Relaxed point defects in MgCd5Sn6As12 (C2)

Each is one defect in a periodic cell, named by the atoms that it adds and removes. Nearby atoms may have rearranged, and its site needn't be the most stable one. Unless it was free, the lattice is the bulk crystal's, which may come from another functional.

One As vacancy (As23Cd10Mg2Sn12, charge -3), relaxed in r2SCAN:
47
Lattice="7.7563 6.0076 5.8174 -7.7563 6.0076 -5.8174 -3.8769 0 11.6348" pbc="T T T"
As -3.972 7.576 -2.84
Sn -5.911 5.994 -1.947
Sn -2.885 3.004 -0.991
Cd -3.064 9.14 -0.865
Mg -0.046 0.064 0.028
As -4.85 4.505 -0.032
Sn -0.05 5.99 0.024
As -1.931 1.581 0.974
As -1.989 7.563 1.016
As 0.93 10.497 1.911
As 1.047 4.636 2.045
Cd -4.004 6.08 2.004
As -5.981 7.693 2.685
Cd -0.894 3.01 2.938
Sn -0.987 9.012 2.99
As 3.772 7.382 3.058
As -2.857 10.643 3.816
As -2.931 4.523 3.905
Sn -7.653 6.02 3.868
Cd 2.111 5.594 4.422
Cd -4.801 9.029 4.638
Sn -4.847 2.954 4.842
As 0.027 7.405 4.843
As -0.016 1.47 4.919
Mg -1.954 11.992 5.835
As -6.799 4.428 5.852
Sn -1.966 6.011 5.866
Sn 1.394 3.326 6.287
As -3.933 7.566 6.745
As -3.897 1.463 6.803
Cd 0.931 8.97 6.813
Sn 3.887 5.815 7.366
As -0.8 4.434 7.599
Cd -5.869 6.057 7.764
As -1.036 10.513 7.794
Cd -2.788 3.002 8.724
As 2.053 7.432 8.677
Sn -2.967 9.002 8.734
Cd 0.015 5.993 9.603
As -4.834 4.524 9.659
As -4.902 10.555 9.732
As -1.995 7.467 10.634
As -1.908 1.445 10.728
As 0.968 4.493 11.643
Sn -1.024 3.043 12.615
Cd -0.979 8.908 12.67
Sn 1.876 6.024 13.585

One As vacancy (As23Cd10Mg2Sn12, charge -1), loosely relaxed in r2SCAN:
47
Lattice="7.7563 6.0076 5.8174 -7.7563 6.0076 -5.8174 -3.8769 0 11.6348" pbc="T T T"
As -3.993 7.525 -2.867
Sn -5.923 5.977 -1.913
Cd -2.742 8.885 -1.026
Sn -2.837 3.03 -0.896
As -4.844 4.493 -0.022
Sn -0.022 6.003 0.018
Mg -0.039 0.06 0.062
As -1.949 1.515 1.008
As -1.968 7.478 1.058
As 0.939 10.509 1.932
As 0.933 4.458 1.957
Cd -4.01 6.007 2.017
As -5.915 7.598 2.892
Sn -1.004 9.04 2.948
Cd -0.988 2.884 3.032
As 3.958 7.545 2.968
Cd 1.834 6.221 3.687
As -2.94 10.625 3.661
As -2.92 4.501 3.922
Sn -7.756 6.042 3.876
Sn -4.846 2.955 4.845
Cd -4.745 9.043 4.783
As -0.063 7.534 4.93
As -0.043 1.392 4.988
As -6.764 4.508 5.791
Sn -1.959 5.951 5.89
Sn 1.316 3.113 6.55
As -3.879 1.473 6.8
As -3.87 7.535 6.811
Cd 0.973 9.025 6.915
Sn 3.735 5.869 7.279
As -0.831 4.409 7.667
Cd -5.86 6.052 7.781
As -1.036 10.561 7.775
Cd -2.813 3 8.726
As 2.036 7.436 8.727
Sn -2.902 9.003 8.763
Cd -0.006 6.001 9.61
As -4.815 4.527 9.691
As -4.818 10.571 9.727
As -1.94 1.477 10.745
As -1.955 7.485 10.69
As 0.984 4.515 11.641
Mg 5.707 5.928 11.565
Sn -0.958 3.035 12.604
Cd -0.949 9.029 12.621
Sn 1.938 6.001 13.572

One Mg vacancy (As24Cd10MgSn12, charge -2), relaxed in r2SCAN:
47
Lattice="7.7563 6.0076 5.8174 -7.7563 6.0076 -5.8174 -3.8769 0 11.6348" pbc="T T T"
As -3.879 7.575 -2.875
Sn -5.811 5.997 -2.014
Cd -2.751 9.135 -1.007
Sn -2.89 2.947 -0.913
As -4.83 4.512 -0.055
As -1.8 1.281 0.8
As -1.908 7.53 0.985
As 0.826 10.798 1.745
As 0.975 4.477 1.912
Cd -3.898 6.021 1.935
Cd -0.989 2.861 2.782
As -5.875 7.517 2.921
Sn -0.872 9.076 2.864
As -2.891 4.465 3.86
Sn -7.834 6.034 3.892
Cd 1.971 5.992 3.867
As -2.855 10.517 3.854
As -0.005 7.509 4.829
Cd -4.819 9.032 4.843
As 0.023 1.472 4.866
Sn -4.841 2.994 4.864
As -6.791 4.494 5.773
Sn -1.934 5.988 5.796
As 2.931 4.501 5.858
As -3.898 1.467 6.784
Sn 0.974 3.003 6.775
As -3.857 7.491 6.8
Cd 0.97 9.033 6.788
As -0.997 4.459 7.746
Sn 3.942 6.039 7.743
Cd -5.853 5.997 7.764
As -0.999 10.533 7.757
As 1.982 7.506 8.734
Sn -2.962 9.047 8.737
Cd -2.873 2.845 8.865
As -4.845 4.474 9.713
Cd -0.011 6.01 9.688
As -4.671 10.733 9.812
As -1.967 7.532 10.668
As -2.098 1.243 10.881
Sn -3.883 5.996 11.628
Mg 5.808 6.008 11.625
As 0.958 4.504 11.665
Sn -0.988 2.945 12.551
Cd -1.099 9.138 12.641
Sn 1.928 5.981 13.62
As 0.005 7.564 14.522

One Cd vacancy (As24Cd9Mg2Sn12, charge -2), relaxed in r2SCAN:
47
Lattice="7.7563 6.0076 5.8174 -7.7563 6.0076 -5.8174 -3.8769 0 11.6348" pbc="T T T"
Sn -5.752 6.042 -1.96
Cd -2.924 8.901 -1.117
Sn -2.81 3.061 -1.007
As -4.823 4.478 -0.042
As -1.935 1.471 0.934
As -1.896 7.513 0.96
As 0.986 4.507 1.891
Cd -3.881 6.009 1.93
As 0.975 10.543 1.956
Cd -0.946 2.977 2.907
As -5.858 7.502 2.939
Sn -0.954 9.018 2.897
As -2.909 4.485 3.896
Sn -7.78 5.974 3.921
Cd 1.93 6.019 3.876
As -2.906 10.492 3.886
As 0.03 1.458 4.887
Sn -4.904 3.035 4.864
As -0.058 7.507 4.856
Cd -4.786 8.878 4.994
As 2.923 4.46 5.81
Sn -2.02 6.028 5.838
As -6.613 4.726 5.93
As -3.897 1.5 6.771
Sn 0.968 2.991 6.803
Cd 0.959 9.028 6.795
As -4.039 7.255 7.001
As -0.983 4.487 7.721
Sn 3.883 5.984 7.746
As -1.011 10.539 7.763
As -7.609 7.291 8.565
As 1.956 7.492 8.739
Sn -2.925 8.951 8.676
Cd -3.041 3.095 8.77
As -4.988 4.774 9.509
Cd -0.029 5.985 9.708
As -4.815 10.506 9.684
As -1.96 1.518 10.674
As -1.928 7.57 10.699
Sn -3.865 5.99 11.56
Mg 5.796 6.013 11.63
Mg -3.866 11.997 11.627
As 0.973 4.465 11.665
Cd -0.823 9.145 12.573
Sn -0.955 2.938 12.663
Sn 1.938 5.995 13.574
As 0.035 7.534 14.556

One Sn vacancy (As24Cd10Mg2Sn11, charge -4), relaxed in r2SCAN:
47
Lattice="7.7563 6.0076 5.8174 -7.7563 6.0076 -5.8174 -3.8769 0 11.6348" pbc="T T T"
As -3.895 7.553 -2.868
Sn -5.827 5.921 -2.053
Sn -2.919 2.98 -0.944
Cd -2.86 8.883 -0.779
As -4.823 4.539 0.006
Sn -0.135 6.054 -0.016
Mg 0.058 11.848 0.197
As -1.962 1.413 0.954
As -1.644 7.719 1.239
Cd -3.683 6.16 1.831
As 0.954 4.547 1.909
As 0.689 10.299 2.208
Cd -0.975 2.964 2.91
As -5.785 7.531 2.935
As 3.868 7.515 2.909
As -2.632 10.356 3.639
Sn -7.751 6.016 3.828
As -2.892 4.563 3.906
Cd 1.764 6.152 3.976
As -0.255 7.764 4.516
Sn -4.836 3.023 4.819
Cd -4.649 9.185 4.809
As 0.025 1.425 4.887
Mg -2.028 11.895 5.637
As -6.815 4.488 5.774
As 2.9 4.549 5.822
Sn -1.774 6.087 5.791
Cd 0.903 8.917 6.565
As -3.891 1.433 6.72
Sn 0.999 2.984 6.777
As -3.82 7.497 6.779
Cd -5.835 6.031 7.736
As -0.998 10.55 7.703
As -0.952 4.465 7.751
Sn 3.862 5.941 7.886
Cd -2.897 2.918 8.712
As 1.93 7.586 8.669
Sn -2.894 9.006 8.729
As -4.854 4.458 9.672
Cd 0.036 6.015 9.699
As -4.819 10.501 9.753
As -1.959 1.428 10.739
As -1.966 7.489 10.676
As 0.988 4.482 11.683
Sn -0.995 3.009 12.632
Cd -1.152 9.16 12.656
Sn 1.937 5.989 13.628

One interstitial As atom (As25Cd10Mg2Sn12, charge +1), relaxed in r2SCAN:
49
Lattice="7.7563 6.0076 5.8174 -7.7563 6.0076 -5.8174 -3.8769 0 11.6348" pbc="T T T"
Sn -5.773 6.036 -1.974
Sn -3.043 2.976 -1.322
Cd -2.897 9.088 -0.977
As -4.808 4.476 -0.101
As -1.934 1.406 0.466
As -1.888 7.541 0.922
As -1.411 3.526 1.513
As 0.911 4.41 1.66
Cd -3.694 5.874 1.877
As 0.896 10.595 1.965
Sn -0.999 9.034 2.887
As -5.645 7.442 2.959
Cd 1.737 5.87 3.824
Sn -7.691 6.035 3.795
As -2.873 10.618 3.807
Cd -1.177 2.894 3.969
As -3.08 4.667 4.204
As -0.068 7.514 4.818
Cd -4.771 9.067 4.823
Sn -4.993 3.063 4.944
As 0.176 1.263 5.296
Mg -11.451 5.982 5.733
As -6.926 4.564 5.816
As 2.899 4.564 5.83
Sn -1.955 6.127 6.01
Cd 0.938 9.074 6.706
As -3.965 1.495 6.758
As -3.863 7.655 6.852
Sn 1.099 3.033 6.979
Cd -5.837 6.11 7.662
Sn 3.909 6.12 7.708
As -0.998 10.572 7.729
As -0.915 4.513 7.81
Cd -2.925 3.012 8.658
As -7.778 7.594 8.705
As 2 7.641 8.688
Sn -2.919 9.123 8.749
As -4.901 4.521 9.54
Cd 0.088 6.087 9.671
As -4.841 10.608 9.693
As -1.868 1.494 10.566
As -1.937 7.554 10.557
Sn -3.891 6.064 11.43
As 0.99 4.515 11.606
Mg 5.707 5.992 11.667
Sn -0.91 2.946 12.477
Cd -1.118 9.056 12.538
Sn 1.884 6.003 13.549
As -0.193 7.378 14.345

One interstitial As atom (As25Cd10Mg2Sn12, charge +3), loosely relaxed in r2SCAN:
49
Lattice="7.7563 6.0076 5.8174 -7.7563 6.0076 -5.8174 -3.8769 0 11.6348" pbc="T T T"
Sn -5.735 5.982 -2.008
Sn -3.023 2.927 -1.243
Cd -2.84 9.091 -1.036
As -4.811 4.455 -0.105
As -1.99 1.538 0.797
As -1.904 7.568 0.923
As -1.717 3.923 1.489
As 0.875 4.455 1.81
Cd -3.959 6.149 1.774
As 0.951 10.59 1.894
Sn -0.956 9.064 2.848
As -5.776 7.495 3.061
Cd -0.589 3.093 3.81
As -2.959 4.521 3.802
Sn -7.752 5.972 3.843
As -2.86 10.569 3.827
Cd 1.859 5.978 3.898
Sn -4.887 2.886 4.798
As 0 7.585 4.785
Cd -4.743 9.06 4.909
As 0.217 1.235 5.251
As -6.725 4.486 5.742
As 2.95 4.52 5.817
Sn -1.833 6.062 5.813
As -3.914 1.467 6.747
Cd 0.956 9.079 6.749
As -3.835 7.464 6.79
Sn 1.125 3.008 6.963
As -0.935 4.464 7.683
Cd -5.826 5.994 7.716
As -0.99 10.549 7.724
Sn 3.84 6.037 7.768
Cd -2.896 2.983 8.657
As -7.741 7.541 8.709
As 1.896 7.507 8.658
Sn -2.879 9.012 8.68
As -4.87 4.456 9.641
As -4.771 10.569 9.65
Cd 0.004 5.951 9.658
As -1.915 1.466 10.604
As -1.903 7.519 10.591
Sn -3.905 6.108 11.473
Mg -3.815 0.036 11.586
As 0.938 4.464 11.626
Mg 5.738 5.982 11.64
Sn -0.959 2.894 12.536
Cd -1.001 9.064 12.523
Sn 1.935 5.952 13.513
As -0.081 7.384 14.358

One interstitial As atom (As25Cd10Mg2Sn12, charge -1), loosely relaxed in r2SCAN:
49
Lattice="7.7563 6.0076 5.8174 -7.7563 6.0076 -5.8174 -3.8769 0 11.6348" pbc="T T T"
As -7.699 5.835 -3.087
Sn -5.67 6.413 -1.754
Sn -3.008 3.032 -0.956
Cd -2.8 9.154 -0.844
Mg -9.482 5.961 -0.272
As -4.988 4.499 -0.115
Mg 0 0.126 0.065
As -2.163 7.211 0.852
As -1.968 1.608 0.968
As 0.574 9.902 1.347
As 0.965 4.508 1.884
Cd -4.072 5.79 1.977
Sn -1.196 8.7 2.759
Cd -0.898 2.988 3.014
As -5.823 7.517 2.998
As -2.925 10.432 3.815
Sn -7.779 6.012 3.86
Cd 1.92 5.988 3.869
As -2.922 4.479 3.958
As -0.097 7.45 4.808
Sn -4.86 2.99 4.889
Cd -4.874 9.049 4.912
As 0.113 1.753 5.163
As -6.794 4.52 5.804
As 2.906 4.585 5.91
Sn -1.982 5.999 5.878
As -3.8 1.369 6.651
Cd 0.828 9.022 6.737
As -3.874 7.547 6.844
Sn 0.981 3.208 7.047
As -1.057 10.593 7.733
Cd -5.825 6.017 7.784
Sn 3.905 6.079 7.787
As -1.045 4.599 7.898
Cd -2.926 2.87 8.658
As 1.948 7.587 8.709
As -7.61 7.722 8.752
Sn -2.938 9.06 8.764
As -4.882 4.403 9.651
Cd -0.029 6.159 9.741
As -4.786 10.659 9.723
As -1.909 1.484 10.71
As -2.039 7.542 10.689
As 0.937 4.577 11.63
Sn -3.941 5.937 11.555
Sn -0.953 3.038 12.592
Cd -0.893 8.987 12.671
Sn 1.979 6.005 13.547
As 0.044 7.473 14.569

One interstitial As atom (As25Cd10Mg2Sn12, charge -3), loosely relaxed in r2SCAN:
49
Lattice="7.7563 6.0076 5.8174 -7.7563 6.0076 -5.8174 -3.8769 0 11.6348" pbc="T T T"
As -7.716 6.217 -2.438
Sn -5.613 6.902 -1.119
Cd -2.797 9.05 -1.073
Sn -2.979 2.943 -1.004
As -4.939 4.435 -0.264
Mg -0.05 11.927 0.005
As -1.988 1.463 0.896
As -2.063 7.304 0.854
Cd -4.107 5.816 1.803
As 0.979 4.449 1.897
As 0.769 10.383 1.875
Sn -1.093 8.817 2.742
Cd -0.952 2.909 2.878
As -5.864 7.47 2.928
As -2.944 4.602 3.798
As -3.006 10.327 3.773
Sn -7.783 5.967 3.853
Cd 1.932 5.981 3.87
Sn -4.745 3.009 4.821
As -0.077 7.46 4.79
Cd -4.966 8.965 4.894
Mg -1.582 11.732 5.446
As -1.075 2.234 5.467
As -6.763 4.433 5.751
As 2.913 4.482 5.833
Sn -1.923 5.922 5.838
As -3.53 1.429 6.581
Cd 0.974 8.964 6.749
Sn 0.932 3.014 6.839
As -3.831 7.488 6.788
Cd -5.757 5.925 7.723
Sn 3.868 5.976 7.736
As -0.99 10.494 7.716
As -0.908 4.668 7.922
Cd -2.78 2.935 8.677
As -7.667 7.492 8.656
As 1.984 7.517 8.745
Sn -2.937 9.023 8.704
As -4.799 10.622 9.589
As -4.829 4.36 9.66
Cd -0.076 6.224 9.826
As -1.951 1.41 10.728
As -2.075 7.629 10.757
As 0.911 4.55 11.625
Sn -3.919 5.917 11.575
Sn -0.93 2.964 12.603
Cd -0.985 9.083 12.72
Sn 2.049 6.12 13.423
As 0.028 7.458 14.505

One interstitial As atom (As25Cd10Mg2Sn12, charge +2, atomic moments summing to 0.6 μB), relaxed in r2SCAN:
49
Lattice="7.7563 6.0076 5.8174 -7.7563 6.0076 -5.8174 -3.8769 0 11.6348" pbc="T T T"
As -3.897 7.591 -2.923
Sn -5.76 6.011 -2.012
Sn -3.024 2.976 -1.28
Cd -2.879 9.096 -0.99
As -4.825 4.472 -0.115
As -1.936 1.47 0.622
As -1.889 7.554 0.918
As -1.473 3.716 1.49
As 0.915 4.441 1.73
Cd -3.82 6.004 1.806
As 0.912 10.58 1.929
Sn -0.99 9.043 2.874
As -5.708 7.471 2.991
Sn -7.723 6.014 3.811
As -2.874 10.598 3.819
Cd 1.782 5.934 3.868
Cd -1.116 2.937 3.984
As -3.106 4.654 4.062
As -0.063 7.538 4.81
Sn -4.979 2.997 4.91
Cd -4.773 9.067 4.856
As 0.192 1.248 5.264
Mg -11.498 6.003 5.745
As -6.868 4.546 5.801
As 2.925 4.565 5.83
Sn -1.932 6.093 5.936
Cd 0.932 9.08 6.712
As -3.945 1.483 6.756
As -3.864 7.586 6.837
Sn 1.106 3.035 6.956
Cd -5.85 6.081 7.692
As -1.001 10.558 7.733
As -0.927 4.492 7.759
Sn 3.874 6.1 7.75
Cd -2.92 3.005 8.659
As 1.954 7.607 8.678
Sn -2.907 9.078 8.732
As -4.885 4.513 9.574
Cd 0.067 6.031 9.655
As -4.819 10.59 9.682
As -1.892 1.487 10.579
As -1.908 7.538 10.573
Sn -3.883 6.087 11.449
As 0.967 4.503 11.617
Mg 5.716 5.977 11.664
Sn -0.931 2.93 12.494
Cd -1.07 9.045 12.547
Sn 1.908 5.981 13.542
As -0.134 7.383 14.376

One interstitial As atom (As25Cd10Mg2Sn12, charge -2, atomic moments summing to 0.5 μB), loosely relaxed in r2SCAN:
49
Lattice="7.7563 6.0076 5.8174 -7.7563 6.0076 -5.8174 -3.8769 0 11.6348" pbc="T T T"
As -7.827 6.522 -2.303
Sn -2.982 2.956 -1.053
Sn -5.527 6.876 -1.134
Cd -2.772 9.076 -1.087
As -4.872 4.468 -0.148
Mg 0.04 11.875 0.172
As -1.982 1.457 0.84
As -2.021 7.357 0.851
As 0.995 4.491 1.865
Cd -3.999 5.872 1.88
As 0.9 10.424 2.134
Cd -1.064 3.083 2.716
Sn -1.03 8.857 2.74
As -5.857 7.454 2.943
As -2.982 10.337 3.742
As -2.967 4.581 3.91
Sn -7.784 5.959 3.861
Cd 1.939 5.988 3.869
Sn -4.816 2.961 4.84
As -0.077 7.45 4.78
Cd -4.924 8.974 4.879
As -1.006 2.205 5.317
Mg -1.888 11.789 5.588
As -6.813 4.403 5.761
As 2.957 4.509 5.81
Sn -1.894 5.937 5.892
As -3.784 1.357 6.673
Sn 1.06 2.91 6.733
Cd 0.961 8.985 6.695
As -3.838 7.476 6.779
Cd -5.775 5.909 7.694
Sn 3.876 5.998 7.727
As -0.986 10.505 7.705
As -0.859 4.511 7.848
As -7.639 7.523 8.639
Cd -2.814 2.903 8.66
As 1.973 7.525 8.698
Sn -2.923 9.009 8.68
As -4.832 4.369 9.635
Cd -0.014 6.103 9.731
As -4.721 10.619 9.677
As -2.024 7.527 10.644
As -1.965 1.399 10.722
Sn -3.919 5.928 11.54
As 0.938 4.53 11.644
Sn -0.945 2.959 12.579
Cd -1.112 9.034 12.593
Sn 1.956 6.028 13.546
As -0.017 7.493 14.454

One interstitial Mg atom (As24Cd10Mg3Sn12, charge +2), relaxed in r2SCAN:
49
Lattice="7.7563 6.0076 5.8174 -7.7563 6.0076 -5.8174 -3.8769 0 11.6348" pbc="T T T"
As -3.893 7.53 -2.898
Sn -5.805 6.034 -1.937
Sn -2.91 3.018 -0.985
Cd -2.813 9.038 -1.043
As -4.85 4.496 -0.049
As -1.929 1.512 0.911
As -1.841 7.505 1.013
As 0.961 4.466 1.915
Cd -3.887 5.899 1.937
Mg -3.872 8.922 1.936
As 1.003 10.599 1.919
Cd -0.988 2.976 2.904
As -5.91 7.518 2.887
Sn -0.779 9.005 2.941
Cd 1.955 6.009 3.803
As -2.869 10.488 3.792
As -2.908 4.493 3.912
Sn -7.805 5.938 3.916
As -0.043 1.434 4.846
Sn -4.836 3.005 4.882
As 0.035 7.476 4.898
Cd -4.914 9.029 4.924
As -6.762 4.498 5.822
Sn -1.956 6.02 5.801
Mg -1.98 11.978 5.827
As 2.877 4.484 5.885
As -3.884 1.456 6.756
Sn 0.796 2.999 6.755
As -3.851 7.521 6.797
Cd 0.972 9.04 6.815
Sn 3.871 6.149 7.742
As -1.036 4.538 7.756
Cd -5.818 6.04 7.755
As -0.995 10.531 7.755
Cd -2.921 2.94 8.718
Sn -2.907 9.013 8.725
As 1.938 7.544 8.773
As -4.855 4.495 9.676
Cd -0.023 6.022 9.694
As -4.781 10.57 9.674
As -1.913 1.482 10.699
As -1.967 7.536 10.674
Mg -3.878 0.018 11.618
Sn -3.826 5.936 11.579
As 0.926 4.546 11.667
Sn -0.962 2.994 12.609
Cd -0.964 9.021 12.622
Sn 1.941 6.014 13.573
As 0.036 7.514 14.553

One interstitial Sn atom (As24Cd10Mg2Sn13, charge +4), loosely relaxed in r2SCAN:
49
Lattice="7.7563 6.0076 5.8174 -7.7563 6.0076 -5.8174 -3.8769 0 11.6348" pbc="T T T"
As -3.881 7.44 -2.891
Sn -5.847 6.043 -1.933
Cd -2.961 9.111 -1.12
Sn -2.864 3.041 -0.977
As -4.831 4.497 -0.082
Mg -0.025 0.038 0.032
As -1.962 1.52 0.931
As -1.806 7.487 0.983
As 1.133 4.595 1.804
Cd -4.13 6.017 1.922
As 1.007 10.606 1.926
Cd -0.971 2.832 2.935
Sn -1.003 5.803 2.889
Sn -0.948 9.207 2.893
As -5.899 7.597 2.965
Sn -7.768 5.975 3.802
Cd 2.178 6.012 3.918
As -2.903 10.582 3.865
As -3.074 4.554 4.032
As -0.126 7.43 4.784
As 0.019 1.496 4.927
Sn -5.006 2.801 4.882
Cd -4.82 9.075 4.857
As -6.751 4.511 5.731
Mg -1.962 0.034 5.783
As 2.918 4.476 5.891
Sn -2.097 6.02 6.064
As -3.915 1.411 6.778
Sn 0.95 3.023 6.807
As -3.959 7.601 6.873
Cd 1.062 9.123 6.91
Cd -5.828 5.953 7.728
Sn 3.902 6.025 7.742
As -1.006 10.544 7.67
As -0.993 4.442 7.802
Cd -2.923 2.896 8.717
As 1.913 7.414 8.687
Sn -2.889 9.069 8.727
As -4.814 4.488 9.651
Cd -0.021 5.938 9.712
As -4.785 10.541 9.754
As -1.82 7.626 10.611
As -1.935 1.405 10.668
Sn -3.707 6.057 11.396
As 0.943 4.513 11.703
Sn -0.844 2.818 12.542
Cd -0.946 9.07 12.624
Sn 1.929 5.968 13.636
As 0.085 7.587 14.534

One interstitial Sn atom (As24Cd10Mg2Sn13, charge +3, atomic moments summing to 0.6 μB), relaxed in r2SCAN:
49
Lattice="7.7563 6.0076 5.8174 -7.7563 6.0076 -5.8174 -3.8769 0 11.6348" pbc="T T T"
As -3.867 7.482 -2.9
Sn -5.816 6.05 -1.941
Cd -2.945 9.124 -1.094
Sn -2.884 3.012 -0.981
As -4.817 4.507 -0.073
Mg -0.012 0.043 0.014
As -1.972 1.49 0.926
As -1.851 7.557 0.943
As 1.069 4.463 1.806
Cd -4.045 6.025 1.922
As 1.008 10.615 1.923
Cd -0.975 2.82 2.93
Sn -0.977 5.874 2.907
Sn -0.953 9.224 2.895
As -5.873 7.564 2.956
Sn -7.765 5.976 3.821
Cd 2.085 6 3.889
As -2.904 10.606 3.863
As -3.034 4.485 4.015
Cd -4.785 9.05 4.843
As 0.025 1.469 4.927
Sn -5.001 2.862 4.902
As -0.099 7.534 4.861
Mg -1.965 0.032 5.806
As -6.8 4.51 5.765
As 2.893 4.491 5.873
Sn -2.063 5.996 6.028
As -3.92 1.432 6.778
Sn 0.961 3.002 6.806
As -3.933 7.569 6.858
Cd 1.039 9.128 6.882
Cd -5.833 5.962 7.736
Sn 3.868 6.032 7.738
As -1.012 10.545 7.7
As -0.975 4.439 7.801
Cd -2.91 2.897 8.721
As 1.911 7.464 8.704
Sn -2.893 9.043 8.735
As -4.835 4.461 9.642
Cd -0.013 5.958 9.707
As -4.779 10.55 9.734
As -1.869 7.573 10.633
As -1.91 1.425 10.68
Sn -3.766 6.007 11.434
As 1.011 4.517 11.662
Sn -0.816 2.881 12.526
Cd -0.974 9.04 12.626
Sn 1.934 5.973 13.62
As 0.052 7.546 14.536

As in place of one Cd atom (As25Cd9Mg2Sn12, charge +3), relaxed in r2SCAN:
48
Lattice="7.7563 6.0076 5.8174 -7.7563 6.0076 -5.8174 -3.8769 0 11.6348" pbc="T T T"
Sn -5.806 5.89 -1.954
Sn -2.981 2.973 -0.992
Cd -2.821 9.029 -0.93
Mg -0.03 0.032 0.013
As -4.85 4.476 0.001
Mg -9.628 5.994 -0.004
As -1.955 1.507 0.933
As -1.918 7.485 1.007
As 0.958 4.452 1.867
Cd -3.882 5.986 1.943
As 0.904 10.534 1.921
Cd -0.969 2.95 2.902
As -5.832 7.506 2.883
As 3.859 7.469 2.917
Sn -0.985 9 2.925
As -2.897 4.491 3.883
Cd 1.849 5.99 3.867
Sn -7.796 6.11 3.87
As -2.866 10.534 3.884
As 0.093 1.464 4.823
Cd -4.881 9.056 4.779
Sn -4.767 2.98 4.885
As -0.087 7.521 4.891
As 2.907 4.494 5.808
Sn -1.957 5.933 5.827
As -6.758 4.571 5.897
As -3.86 1.429 6.768
Sn 0.988 2.987 6.754
As -3.952 7.49 6.822
Cd 0.946 9.001 6.809
As -0.926 4.495 7.739
Sn 3.873 6.006 7.745
As -5.827 6.016 7.759
As -0.979 10.514 7.82
Cd -2.882 2.989 8.627
As -7.673 7.452 8.695
As 1.969 7.544 8.756
Sn -2.949 9.052 8.803
As -4.882 4.568 9.618
Cd 0.033 6.018 9.667
As -4.838 10.581 9.705
As -1.894 7.549 10.65
As -1.988 1.526 10.689
As 0.984 4.544 11.641
Sn -3.832 6.091 11.631
Sn -0.928 3.025 12.524
Cd -1.011 9.027 12.694
Sn 1.933 6.015 13.574

Mg in place of one As atom (As23Cd10Mg3Sn12, charge +1), relaxed in r2SCAN:
48
Lattice="7.7563 6.0076 5.8174 -7.7563 6.0076 -5.8174 -3.8769 0 11.6348" pbc="T T T"
Mg -8.505 5.882 -2.92
As -3.817 7.598 -2.864
Sn -5.746 5.946 -2.259
Sn -2.875 3.034 -0.984
Cd -2.861 8.986 -0.849
As -4.851 4.518 -0.169
Sn -0.061 5.949 0.001
As -1.964 1.416 1.041
As -1.971 7.377 1.015
As 0.99 4.477 1.909
Cd -3.963 5.919 1.907
Sn -0.645 8.971 2.625
As -5.81 7.51 2.944
Cd -0.912 3.01 3.046
As 3.874 7.442 3.015
As -2.771 10.453 3.802
As -2.925 4.493 3.904
Sn -7.737 5.999 3.87
Cd 1.825 5.979 3.935
As -0.072 7.564 4.803
Sn -4.83 2.988 4.877
Cd -4.804 9.013 4.896
As 0.131 1.394 4.959
As -6.746 4.542 5.822
As 2.879 4.469 5.845
Sn -1.923 6.019 5.786
Cd 1.014 9.017 6.722
As -3.908 1.455 6.785
As -3.818 7.504 6.828
Sn 0.942 3.016 6.865
As -0.979 4.545 7.752
Sn 3.772 5.941 7.804
Cd -5.805 6.057 7.796
As -0.94 10.538 7.752
Cd -2.842 2.94 8.715
As 1.929 7.552 8.743
Sn -2.861 9.035 8.714
As -4.844 10.473 9.646
As -4.796 4.458 9.668
Cd -0.055 6.08 9.712
As -1.852 1.491 10.726
As -2.042 7.539 10.711
Mg -3.974 0.204 11.274
As 0.969 4.538 11.604
Mg 5.777 5.992 11.67
Cd -0.721 8.823 12.537
Sn -0.907 3.019 12.635
Sn 1.916 5.981 13.559

Mg in place of one As atom (As23Cd10Mg3Sn12, charge -1), loosely relaxed in r2SCAN:
48
Lattice="7.7563 6.0076 5.8174 -7.7563 6.0076 -5.8174 -3.8769 0 11.6348" pbc="T T T"
Sn -5.687 5.422 -3.022
As -3.921 7.441 -2.937
Mg -8.527 6.024 -2.806
Sn -2.967 3.028 -0.958
Cd -2.939 8.889 -0.934
As -4.979 4.639 -0.439
Sn -0.023 5.963 -0.002
As -1.961 1.454 1.026
As -1.96 7.383 1.015
Cd -4.062 5.961 1.766
As 0.996 4.451 1.906
Sn -0.649 8.994 2.666
As 3.906 7.435 2.972
As -5.815 7.558 2.969
Cd -0.909 3.018 3.132
As -2.944 4.56 3.833
As -2.76 10.491 3.836
Sn -7.69 5.977 3.908
Cd 1.884 5.962 3.921
Sn -4.794 2.98 4.833
As -0.044 7.54 4.808
Cd -4.757 9.051 4.933
As 0.272 1.386 4.952
As -6.733 4.432 5.799
Sn -1.924 6.03 5.791
Mg -1.873 0.083 5.898
As 2.847 4.42 5.864
Cd 1.06 9.084 6.671
As -3.891 1.456 6.782
Sn 0.836 3.015 6.891
As -3.796 7.52 6.869
Cd -5.798 6.031 7.732
As -1.027 4.603 7.822
Sn 3.806 5.933 7.768
As -0.936 10.535 7.783
Cd -2.896 2.951 8.741
As 1.954 7.555 8.686
Sn -2.841 9.019 8.799
As -4.846 4.462 9.701
As -4.832 10.463 9.747
Cd -0.023 6.141 9.773
As -1.864 1.456 10.716
As -1.964 7.615 10.85
Mg -3.859 0.052 11.567
As 1.001 4.547 11.637
Sn -0.887 2.987 12.625
Cd -1.014 9.168 12.852
Sn 1.958 5.976 13.618
